Relaxed structures from a DFT study of these cases:
- rutile TiO2 with 1 B for Ti and 1 Ta for Ti in 8 formula units; lowest arrangement found, stress-free
- anatase TiO2 with 1 B for Ti and 1 Ta for Ti in 8 formula units; lowest arrangement found, stress-free
- α-PbO2-type TiO2 with 1 B for Ti and 1 Ta for Ti in 8 formula units; lowest arrangement found, stress-free

They can include metastable forms, forms that only their symmetry keeps from distorting, and reference structures, such as a clean host or a free molecule. Many lattices were held, and may come from another functional. Learned potentials proposed many of the starting structures, and made any amorphous part.

A crystal, started in the rutile structure (TaTi6BO16), loosely relaxed in PBEsol with the lattice free:
{"group": "Cm", "cell": {"a": 9.196, "b": 11.661, "c": 6.556, "beta": 134.02}, "sites": [["B", "2a", 0.2433, 0, 0.2659], ["O", "2a", 0.3515, 0, 0.1916], ["O", "2a", 0.373, 0.5, 0.199], ["O", "2a", 0.3808, 0.5, 0.8156], ["O", "2a", 0.3919, 0, 0.8486], ["O", "4b", 0.0745, 0.1283, 0.7006], ["O", "4b", 0.0892, 0.3647, 0.7159], ["O", "4b", 0.1818, 0.3733, 0.3194], ["O", "4b", 0.1878, 0.1058, 0.2965], ["O", "4b", 0.3841, 0.2481, 0.8171], ["O", "4b", 0.3858, 0.2527, 0.2139], ["Ta", "2a", 0.3846, 0.5, 0.5176], ["Ti", "4b", 0.3636, 0.3718, 0.9991], ["Ti", "4b", 0.3864, 0.2344, 0.5133], ["Ti", "4b", 0.3901, 0.1249, 0.0095]]}

A crystal, started in the rutile structure (1 B, 16 O, 1 Ta and 6 Ti atoms), relaxed in PBEsol with the lattice free:
24
Lattice="4.7363 4.6371 -0.0015 4.6869 -4.5874 -0.0049 -4.7078 -0.0271 -5.821" pbc="T T T"
O 3.357 -1.315 -5.727
Ti 2.386 -2.241 -4.564
O 0.985 -0.878 -4.376
O -0.887 0.908 -4.425
O 3.83 0.925 -4.365
O 1.007 3.738 -4.422
Ta 2.391 2.317 -4.336
O 1.472 -3.237 -2.953
O 3.269 -1.398 -2.973
Ti -0.04 -0.127 -2.957
O 3.385 3.294 -3.046
Ti 4.786 0.137 -2.922
O 1.384 1.533 -2.717
Ti 2.439 -2.278 -1.599
O 3.796 -3.687 -1.487
O 5.589 -1.07 -1.491
O 0.921 -0.937 -1.484
O 3.973 0.867 -1.495
B 1.233 2.179 -1.473
O 1.375 1.529 -0.245
Ti 4.704 4.525 -0.078
O 3.26 -1.397 -0.019
Ti 4.724 0.121 -0.03
O 6.195 1.383 -0.017

A crystal, started in the rutile structure (1 B, 16 O, 1 Ta and 6 Ti atoms), relaxed in r2SCAN+rVV10 with the lattice free:
24
Lattice="4.7125 4.6203 0.0016 4.6746 -4.5823 -0.0029 -4.6929 -0.0219 -5.8387" pbc="T T T"
O 3.346 -1.323 -5.752
Ti 2.378 -2.238 -4.575
O 0.989 -0.868 -4.389
O -0.885 0.912 -4.436
O 3.806 0.917 -4.376
O 0.999 3.733 -4.432
Ta 2.383 2.324 -4.346
O 1.463 -3.232 -2.968
O 3.266 -1.398 -2.974
Ti -0.032 -0.119 -2.959
O 3.374 3.279 -3.044
Ti 4.722 0.1 -2.921
O 1.379 1.531 -2.717
Ti 2.397 -2.309 -1.606
O 3.777 -3.689 -1.49
O 5.585 -1.069 -1.492
O 0.924 -0.933 -1.488
O 3.95 0.865 -1.495
B 1.244 2.18 -1.477
O 1.371 1.527 -0.253
Ti 4.68 4.513 -0.073
O 3.265 -1.393 -0.013
Ti 4.691 0.103 -0.027
O 6.173 1.382 -0.016

A crystal, started in the rutile structure (1 B, 16 O, 1 Ta and 6 Ti atoms), relaxed in LDA with the lattice free:
24
Lattice="4.6731 4.5761 0.0002 4.6466 -4.5498 -0.0045 -4.6573 -0.0161 -5.7851" pbc="T T T"
O 3.321 -1.315 -5.701
Ti 2.364 -2.235 -4.524
O 0.989 -0.857 -4.354
O -0.873 0.913 -4.388
O 0.985 3.698 -4.391
O 3.781 0.903 -4.348
Ta 2.36 2.291 -4.307
O 3.248 -1.379 -2.952
O 3.345 3.254 -3.019
O 1.46 -3.209 -2.945
Ti -0.016 -0.115 -2.935
Ti 4.677 0.081 -2.9
O 1.37 1.511 -2.691
Ti 2.382 -2.301 -1.588
O 3.77 -3.647 -1.479
O 5.531 -1.068 -1.477
O 0.926 -0.927 -1.476
O 3.922 0.866 -1.486
B 1.22 2.154 -1.455
O 1.359 1.508 -0.235
Ti 4.645 4.467 -0.074
O 3.244 -1.373 -0.016
Ti 4.645 0.09 -0.03
O 6.131 1.362 -0.038

A crystal, started in the columbite structure (1 B, 16 O, 1 Ta and 6 Ti atoms), loosely relaxed in PBEsol with the lattice free:
24
Lattice="0.0653 0.0614 4.8607 4.5382 5.6037 0.1294 -4.4765 5.5521 0.0082" pbc="T T T"
O -1.066 2.036 0.221
O 3.526 4.923 0.482
O -1.201 7.701 0.473
O -1.139 4.881 0.639
Ti 0.101 0.998 1.175
Ti 2.299 3.8 1.33
Ti 0.029 6.574 1.343
B -1.914 4.513 1.745
O -3.211 4.927 1.978
O 1.258 2.172 2.078
O 1.27 7.576 2.085
O 1.04 4.893 2.183
O -1.29 3.666 2.73
O 3.576 6.297 2.848
O -1.135 9.074 2.891
O -0.99 6.254 2.951
Ti -2.168 7.485 3.729
Ti 0.026 4.649 3.818
Ta 2.287 7.539 3.766
Ti 0.124 10.252 3.757
O -3.34 6.221 4.413
O 1.194 8.985 4.4
O 1.265 3.518 4.542
O 1.086 6.213 4.551

A crystal, started in the columbite structure (1 B, 16 O, 1 Ta and 6 Ti atoms), loosely relaxed in PBEsol with the lattice free:
24
Lattice="-0.0121 -0.0043 4.8779 4.6104 5.4981 -0.0161 -4.6631 5.5421 0.0066" pbc="T T T"
O 3.633 4.876 0.318
O -1.006 4.934 0.409
O -1.286 7.675 0.411
O -1.183 2.176 0.581
Ti -0.026 0.974 1.193
Ti -2.143 3.629 1.212
Ta 2.366 3.8 1.23
Ti -0.055 6.546 1.253
O 1.312 2.151 2.035
O -3.484 4.805 1.992
O 1.077 4.97 2.006
O 1.172 7.607 2.315
O 3.721 6.042 2.721
O -1.15 3.602 2.797
O -1.085 6.233 2.818
O -1.261 8.933 2.841
Ti 0.049 10.266 3.474
Ti -2.366 7.344 3.63
Ti -0.03 4.621 3.668
B 1.177 7.576 3.715
O 0.959 6.396 4.418
O 1.221 8.768 4.426
O 1.285 3.457 4.465
O -3.526 6.18 4.456

A crystal, started in the columbite structure (1 B, 16 O, 1 Ta and 6 Ti atoms), loosely relaxed in PBEsol with the lattice free:
24
Lattice="0.0192 0.0016 4.8816 4.6406 5.5339 0.0196 -4.6055 5.5048 -0.016" pbc="T T T"
O 3.717 4.925 0.335
O -1.109 7.441 0.338
O -1.265 2.101 0.375
O -1.047 4.804 0.36
Ta 0.006 0.835 1.103
B 1.232 3.498 1.227
Ti -2.313 3.676 1.169
Ti 0.07 6.424 1.193
O 1.258 2.293 1.947
O 1.022 4.665 1.937
O -3.484 4.877 2.006
O 1.322 7.582 2.033
O -1.237 3.396 2.819
O -0.954 6.123 2.826
O 3.629 6.19 2.841
O -1.14 8.869 2.971
Ti 2.302 7.296 3.646
Ti 0.007 10.038 3.649
Ti -0.041 4.525 3.651
Ti -2.06 7.431 3.673
O 1.134 6.112 4.429
O -3.435 6.242 4.403
O 1.338 8.903 4.486
O 1.231 3.444 4.716

A crystal, started in the columbite structure (1 B, 16 O, 1 Ta and 6 Ti atoms), loosely relaxed in PBEsol with the lattice free:
24
Lattice="-0.0048 -0.0001 4.8647 4.6464 5.5402 -0.0044 -4.5985 5.5005 0.0043" pbc="T T T"
O -1.192 2.159 0.446
O 3.6 4.872 0.406
O -1.082 5.046 0.477
O -1.3 7.428 0.492
Ti 0.011 0.951 1.226
Ti 2.35 3.709 1.244
B -1.097 6.245 1.189
Ti -2.335 3.675 1.367
O 1.243 2.082 2.069
O 1.175 4.716 2.107
O -3.571 4.884 2.066
O 1.404 7.777 2.077
O -1.105 6.205 2.586
O 3.61 6.182 2.838
O -1.193 3.498 2.9
O -1.191 8.88 2.892
Ti 0.159 4.636 3.648
Ti -2.334 7.292 3.645
Ta 2.289 7.354 3.683
Ti 0.012 10.048 3.666
O 1.085 6.125 4.348
O 1.311 3.389 4.481
O -3.563 6.166 4.478
O 1.309 8.977 4.515

A crystal, started in the columbite structure (1 B, 16 O, 1 Ta and 6 Ti atoms), relaxed in PBEsol with the lattice free:
24
Lattice="-0.0068 0.0014 4.8713 4.6105 5.504 -0.0048 -4.6435 5.5313 0.0078" pbc="T T T"
O -1.175 4.835 0.16
O 3.524 4.836 0.41
O -1.285 2.15 0.47
O -1.288 7.514 0.461
Ti -0.021 0.97 1.217
Ti -2.48 3.739 1.21
Ti 2.242 3.658 1.241
Ta 0.066 6.345 1.23
O 1.04 4.824 1.889
O 1.22 2.044 2.079
O -3.658 4.855 2.055
O 1.225 7.639 2.068
O -1.15 5.952 2.894
O 3.523 6.171 2.853
O -1.292 8.872 2.878
O -1.406 3.587 2.952
B -1.197 4.769 3.632
Ti 2.352 7.337 3.713
Ti -0.158 10.083 3.699
Ti -2.503 7.478 3.787
O -3.667 6.15 4.509
O 1.106 6.305 4.51
O 1.158 8.951 4.525
O 1.306 3.295 4.559

A crystal, started in the columbite structure (1 B, 16 O, 1 Ta and 6 Ti atoms), loosely relaxed in r2SCAN+rVV10 with the lattice free:
24
Lattice="-0.007 0.0001 4.871 4.6068 5.5021 -0.0065 -4.6322 5.523 0.0064" pbc="T T T"
O -1.166 4.831 0.153
O 3.519 4.839 0.407
O -1.281 2.148 0.469
O -1.279 7.513 0.457
Ti -0.02 0.967 1.218
Ti -2.464 3.736 1.21
Ti 2.231 3.665 1.238
Ta 0.069 6.341 1.224
O 1.042 4.83 1.906
O 1.213 2.052 2.08
O -3.642 4.851 2.057
O 1.223 7.635 2.067
O 3.517 6.163 2.849
O -1.388 3.583 2.947
O -1.15 5.944 2.893
O -1.281 8.856 2.872
B -1.181 4.761 3.626
Ti 2.346 7.326 3.711
Ti -0.152 10.066 3.696
Ti -2.498 7.468 3.781
O -3.652 6.136 4.511
O 1.109 6.284 4.507
O 1.162 8.934 4.523
O 1.295 3.293 4.557

A crystal, started in the columbite structure (1 B, 16 O, 1 Ta and 6 Ti atoms), loosely relaxed in LDA with the lattice free:
24
Lattice="-0.0063 -0.0004 4.8363 4.5726 5.4552 -0.0064 -4.5888 5.4684 0.0052" pbc="T T T"
O -1.148 4.787 0.164
O 3.496 4.797 0.406
O -1.272 2.131 0.471
O -1.275 7.447 0.452
Ti -0.019 0.944 1.204
Ti 2.223 3.621 1.223
Ti -2.428 3.689 1.2
Ta 0.069 6.281 1.228
O 1.029 4.773 1.896
O -3.611 4.8 2.038
O 1.209 2.026 2.056
O 1.23 7.569 2.054
O 3.497 6.108 2.828
O -1.264 8.771 2.849
O -1.376 3.546 2.933
O -1.139 5.898 2.879
B -1.167 4.719 3.609
Ti 2.332 7.265 3.684
Ti -2.472 7.406 3.744
Ti -0.135 9.98 3.66
O 1.279 3.277 4.52
O -3.617 6.075 4.466
O 1.1 6.231 4.476
O 1.167 8.855 4.486
